Relaxed crystal structures

Y4Te3S3 (R3m), relaxed in HSE06+D3:
{"group": "R3m", "cell": {"a": 4.069, "c": 57.053}, "sites": [["Y", "3a", 0, 0, 0], ["Y", "3a", 0, 0, 0.1019], ["Y", "3a", 0, 0, 0.4942], ["Y", "3a", 0, 0, 0.6069], ["Te", "3a", 0, 0, 0.191], ["Te", "3a", 0, 0, 0.4051], ["Te", "3a", 0, 0, 0.91], ["S", "3a", 0, 0, 0.3029], ["S", "3a", 0, 0, 0.6866], ["S", "3a", 0, 0, 0.798]]}

Mg5Te4Se (R3m), relaxed in HSE06+D3:
{"group": "R3m", "cell": {"a": 4.058, "c": 49.451}, "sites": [["Mg", "3a", 0, 0, 0.3678], ["Mg", "3a", 0, 0, 0.0944], ["Mg", "3a", 0, 0, 0.8295], ["Mg", "3a", 0, 0, 0.8978], ["Mg", "3a", 0, 0, 0.2993], ["Te", "3a", 0, 0, 0.0001], ["Te", "3a", 0, 0, 0.4621], ["Te", "3a", 0, 0, 0.197], ["Te", "3a", 0, 0, 0.5985], ["Se", "3a", 0, 0, 0.7311]]}

Mg5Te4Se (R-3m), relaxed in HSE06+D3:
{"group": "R-3m", "cell": {"a": 4.051, "c": 49.566}, "sites": [["Se", "3a", 0, 0, 0], ["Mg", "6c", 0, 0, 0.6966], ["Mg", "6c", 0, 0, 0.0984], ["Mg", "3b", 0, 0, 0.5], ["Te", "6c", 0, 0, 0.3976], ["Te", "6c", 0, 0, 0.7992]]}

Mg5TeSe3S (R3m), relaxed in HSE06+D3:
{"group": "R3m", "cell": {"a": 3.826, "c": 46.891}, "sites": [["Mg", "3a", 0, 0, 0.704], ["Mg", "3a", 0, 0, 0.103], ["Mg", "3a", 0, 0, 0.4972], ["Mg", "3a", 0, 0, 0.8964], ["Mg", "3a", 0, 0, 0.2953], ["Te", "3a", 0, 0, -0.0004], ["Se", "3a", 0, 0, 0.4034], ["Se", "3a", 0, 0, 0.1968], ["Se", "3a", 0, 0, 0.5959], ["S", "3a", 0, 0, 0.8001]]}

Mg5TeSe4 (R3m), relaxed in HSE06+D3:
{"group": "R3m", "cell": {"a": 3.862, "c": 47.372}, "sites": [["Mg", "3a", 0, 0, 0.3703], ["Mg", "3a", 0, 0, 0.1015], ["Mg", "3a", 0, 0, 0.8327], ["Mg", "3a", 0, 0, 0.8987], ["Mg", "3a", 0, 0, 0.2965], ["Te", "3a", 0, 0, 0.0001], ["Se", "3a", 0, 0, 0.7358], ["Se", "3a", 0, 0, 0.4672], ["Se", "3a", 0, 0, 0.1991], ["Se", "3a", 0, 0, 0.5976]]}

Ca5TeSe3S (R3m), relaxed in HSE06+D3:
{"group": "R3m", "cell": {"a": 4.146, "c": 50.964}, "sites": [["Ca", "3a", 0, 0, 0.7042], ["Ca", "3a", 0, 0, 0.1033], ["Ca", "3a", 0, 0, 0.4978], ["Ca", "3a", 0, 0, 0.897], ["Ca", "3a", 0, 0, 0.296], ["Te", "3a", 0, 0, 0.0001], ["Se", "3a", 0, 0, 0.4036], ["Se", "3a", 0, 0, 0.1974], ["Se", "3a", 0, 0, 0.5966], ["S", "3a", 0, 0, 0.8005]]}

Mg5TeSe3S (R3m), relaxed in r2SCAN+rVV10:
{"group": "R3m", "cell": {"a": 3.889, "c": 47.653}, "sites": [["Mg", "3a", 0, 0, 0.704], ["Mg", "3a", 0, 0, 0.103], ["Mg", "3a", 0, 0, 0.4974], ["Mg", "3a", 0, 0, 0.8965], ["Mg", "3a", 0, 0, 0.2955], ["Te", "3a", 0, 0, -0.0002], ["Se", "3a", 0, 0, 0.4034], ["Se", "3a", 0, 0, 0.1969], ["Se", "3a", 0, 0, 0.596], ["S", "3a", 0, 0, 0.8002]]}

Mg5TeSe3S (Cm), relaxed in HSE06+D3:
{"group": "Cm", "cell": {"a": 12.704, "b": 3.83, "c": 9.377, "beta": 119.46}, "sites": [["Mg", "2a", 0.392, 0, 0.108], ["Mg", "2a", 0.2125, 0, 0.3008], ["Mg", "2a", 0.0006, 0, 0.4886], ["Mg", "2a", 0.7985, 0, 0.6825], ["Mg", "2a", 0.6151, 0, 0.8951], ["Te", "2a", 0.0027, 0, -0.0037], ["S", "2a", 0.8042, 0, 0.1991], ["Se", "2a", 0.6028, 0, 0.3951], ["Se", "2a", 0.4039, 0, 0.59], ["Se", "2a", 0.2042, 0, 0.7931]]}
